Relaxed structures from a DFT study of interstitial N in InGaZnO4 (P2/m); Ga and Zn ordered in rows

They can include metastable forms, forms that only their symmetry keeps from distorting, and reference structures, such as a clean host or a free molecule. Many lattices were held, and may come from another functional. Learned potentials proposed many of the starting structures, and made any amorphous part.

A supercell with the defect (24 Ga, 24 In, 1 N, 96 O and 24 Zn atoms, charge +3), relaxed in r2SCAN:
169
Lattice="-6.6269 -7.6318 8.5523 -6.6422 7.5823 -8.6074 -3.3892 -9.5682 -8.6349" pbc="T T T"
O -10.059 -2.05 -15.007
Ga -8.387 -2.94 -14.719
O -8.798 0.611 -14.371
N -9.148 0.42 -13.142
O -13.321 -5.827 -12.879
O -6.711 -5.768 -12.821
O -8.435 -2.89 -12.781
O -10.034 -5.814 -12.7
O -11.632 -2.928 -12.62
O -8.253 2.793 -12.618
In -11.702 -4.891 -11.674
In -8.359 -4.857 -11.72
In -6.693 -1.955 -11.671
In -10.03 -2.128 -11.427
In -8.125 1.017 -11.138
O -6.732 -3.879 -10.684
O -8.4 -1.044 -10.688
O -11.75 -6.788 -10.635
O -8.346 -6.737 -10.565
O -10.021 -4.025 -10.498
Zn -5.158 -6.652 -8.821
O -8.211 0.967 -8.771
Zn -11.702 -6.745 -8.664
Zn -6.699 -3.853 -8.704
Ga -13.38 -9.585 -8.608
Ga -8.371 -6.746 -8.626
Ga -10.002 -3.916 -8.554
Ga -11.657 -1.031 -8.584
Zn -8.324 -1.013 -8.646
Ga -5.019 -1.007 -8.578
O -6.76 -7.726 -8.454
O -10.038 -2.017 -8.522
Ga -6.603 1.902 -8.538
O -8.374 -4.869 -8.384
O -6.695 3.782 -8.351
O -9.986 -7.655 -8.317
O -11.633 -4.818 -8.263
O -4.994 -4.786 -8.29
O -6.631 -1.936 -8.292
O -13.509 -7.667 -8.244
Ga -3.73 -7.864 -6.631
O -8.386 -6.746 -6.465
O -10.011 -3.852 -6.486
O -11.642 -1.032 -6.517
O -6.765 1.81 -6.508
O -8.349 4.688 -6.456
O -13.403 -9.631 -6.438
O -9.96 -9.564 -6.387
O -6.717 -9.594 -6.444
O -5.098 -6.694 -6.421
O -3.42 -3.897 -6.41
O -13.237 -3.821 -6.363
O -5.051 -1.016 -6.445
O -8.275 -0.904 -6.441
O -9.854 1.845 -6.434
O -11.58 -6.699 -6.347
O -6.619 -3.807 -6.325
O -4.95 4.764 -6.282
Ga -8.332 -10.522 -6.191
Ga -9.966 -7.687 -6.166
Ga -11.613 -4.797 -6.168
Ga -6.657 -1.925 -6.15
Zn -11.661 -10.555 -6.091
Zn -8.317 -4.809 -6.086
Ga -5.039 -4.801 -6.132
Zn -3.352 -1.927 -6.08
Zn -4.997 0.923 -6.074
Zn -5.105 -10.594 -5.985
Zn -13.137 -7.779 -5.99
Zn -6.764 -7.694 -5.999
Zn -9.951 -1.936 -6.047
Ga -8.295 0.908 -5.984
Zn -6.653 3.767 -6.048
O -3.597 -7.781 -4.446
O -11.593 -4.783 -4.25
O -13.265 -1.926 -4.265
O -10.015 -13.363 -4.183
O -8.343 -10.494 -4.236
O -9.967 -7.692 -4.226
O -5.015 -4.871 -4.195
O -6.696 -1.907 -4.215
O -11.571 0.924 -4.157
O -11.636 -10.507 -4.113
O -8.302 -4.786 -4.106
O -9.908 -1.893 -4.087
O -3.319 -1.939 -4.104
O -8.289 0.903 -4.127
O -5.01 0.945 -4.096
O -13.275 -7.622 -4.046
O -6.623 -7.635 -4.032
In -8.355 -12.413 -3.235
In -11.674 -12.438 -3.146
In -9.999 -9.585 -3.061
In -6.698 -9.581 -3.055
In -11.57 -6.704 -3.122
In -8.343 -6.703 -3.08
In -13.236 -3.801 -3.138
In -9.956 -3.831 -3.078
In -6.676 -3.815 -3.116
In -3.34 -3.841 -3.089
In -11.604 -0.971 -3.123
In -4.996 -0.981 -3.105
In -1.685 -0.976 -3.091
In -9.953 1.863 -3.116
In -3.338 1.875 -3.112
In -8.306 -0.985 -2.973
In -6.628 1.874 -2.981
In -5.142 -6.64 -2.851
O -11.688 -14.377 -2.189
O -8.366 -14.322 -2.114
O -6.75 -11.532 -2.065
O -8.355 -8.627 -2.062
O -3.404 -5.769 -2.085
O -9.974 -5.75 -2.077
O -11.62 -2.853 -2.091
O -5.021 -2.908 -2.093
O -9.967 -11.531 -1.967
O -11.65 -8.62 -1.962
O -6.64 -0.055 -2.022
O -3.334 -0.024 -1.979
O -5.01 -8.595 -1.941
O -6.756 -5.679 -1.896
O -13.036 -5.612 -1.94
O -8.306 -2.885 -1.925
O -1.664 -2.878 -1.945
O -9.988 0.026 -1.905
Ga -8.344 -14.318 -0.293
Zn -13.271 -0.176 -0.244
Zn -6.688 -11.493 -0.087
Zn -8.336 -8.621 -0.086
Zn -9.979 -5.741 -0.105
Zn -11.623 -2.887 -0.115
Zn -4.996 -2.87 -0.115
Ga -10.005 -11.521 -0.034
Ga -6.696 -5.726 0.04
Zn -3.338 -5.734 -0.044
Ga -8.331 -2.877 0.016
Ga -1.684 -2.871 -0.002
Zn -6.632 -0.034 -0.044
Ga -3.332 -0.026 -0.043
O -9.929 -15.245 0.14
O -5.065 -6.712 0.133
O -10.035 -9.643 0.181
O -11.654 -6.755 0.21
O -6.7 -3.835 0.232
O -8.378 -0.978 0.206
O -1.727 -0.986 0.164
O -8.4 -12.573 0.348
O -6.622 -9.552 0.279
O -8.291 -6.681 0.311
O -9.939 -3.81 0.297
O -3.298 -3.796 0.3
O -11.581 -0.953 0.324
O -4.917 -0.95 0.327
O -6.68 -5.772 2.131
O -8.353 -2.895 2.131
O -8.261 -8.588 2.211
O -9.924 -5.709 2.243
O -4.906 -2.839 2.289
Ga -6.628 -9.51 2.409
Ga -8.314 -6.696 2.395
Ga -9.953 -3.83 2.428
Ga -3.304 -3.825 2.414
Zn -4.967 -6.678 2.484
Zn -6.634 -3.812 2.471
Zn -8.309 -12.201 2.603
O -8.317 -6.712 4.329
In -6.658 -5.735 5.374
O -6.656 -7.618 6.443
